Relaxed crystal structures

Hf5Ta7C8 (R3m), relaxed in r2SCAN:
{"group": "R3m", "cell": {"a": 6.38, "c": 22.866}, "sites": [["Hf", "3a", 0, 0, 0], ["Hf", "9b", 0.5004, 0.4996, -0.0006], ["Hf", "3a", 0, 0, 0.218], ["Ta", "9b", 0.5001, 0.4999, 0.22], ["Ta", "3a", 0, 0, 0.7802], ["Ta", "9b", 0.501, 0.499, 0.7784], ["C", "3a", 0, 0, 0.394], ["C", "9b", 0.4996, 0.5004, 0.3943], ["C", "3a", 0, 0, 0.6043], ["C", "9b", 0.4973, 0.5027, 0.6051]]}

HfTa4C3 (R-3m), relaxed in r2SCAN:
{"group": "R-3m", "cell": {"a": 3.151, "c": 37.578}, "sites": [["Hf", "3a", 0, 0, 0], ["Ta", "6c", 0, 0, 0.1336], ["Ta", "6c", 0, 0, 0.2643], ["C", "6c", 0, 0, 0.3709], ["C", "3b", 0, 0, 0.5]]}

Hf3Ta7C6 (Pm), relaxed in r2SCAN:
{"group": "Pm", "cell": {"a": 5.485, "b": 3.167, "c": 12.729, "beta": 98.13}, "sites": [["Hf", "1a", 0, 0, 0], ["Hf", "1b", 0.5008, 0.5, 0.001], ["C", "1a", 0.3652, 0, 0.1123], ["C", "1b", 0.8753, 0.5, 0.1107], ["Hf", "1a", 0.7352, 0, 0.2109], ["Ta", "1b", 0.2332, 0.5, 0.206], ["Ta", "1a", 0.1398, 0, 0.4034], ["Ta", "1b", 0.6371, 0.5, 0.4074], ["C", "1a", 0.5036, 0, 0.5043], ["C", "1b", 0.0037, 0.5, 0.5037], ["Ta", "1a", 0.8701, 0, 0.6023], ["Ta", "1b", 0.3679, 0.5, 0.602], ["Ta", "1a", 0.2672, 0, 0.795], ["Ta", "1b", 0.7668, 0.5, 0.795], ["C", "1a", 0.6302, 0, 0.8887], ["C", "1b", 0.1308, 0.5, 0.8883]]}

Hf3Ta7C6 (R-3m), relaxed in r2SCAN:
{"group": "R-3m", "cell": {"a": 6.335, "c": 37.792}, "sites": [["Hf", "3a", 0, 0, 0], ["Hf", "9e", 0.5, 0, 0], ["Ta", "6c", 0, 0, 0.133], ["Ta", "18h", 0.4997, 0.5003, 0.1342], ["Hf", "6c", 0, 0, 0.2635], ["Ta", "18h", 0.4999, 0.5001, 0.2648], ["C", "6c", 0, 0, 0.3708], ["C", "18h", 0.5025, 0.4975, 0.3705], ["C", "3b", 0, 0, 0.5], ["C", "9d", 0.5, 0, 0.5]]}

Hf3Ta7C6 (R-3m), relaxed in r2SCAN:
{"group": "R-3m", "cell": {"a": 3.161, "c": 75.578}, "sites": [["Ta", "3a", 0, 0, 0], ["Ta", "6c", 0, 0, 0.3019], ["Hf", "6c", 0, 0, 0.0659], ["Ta", "6c", 0, 0, 0.4336], ["Ta", "6c", 0, 0, 0.1323], ["Hf", "3b", 0, 0, 0.5], ["C", "6c", 0, 0, 0.3806], ["C", "6c", 0, 0, 0.2488], ["C", "6c", 0, 0, 0.1853]]}
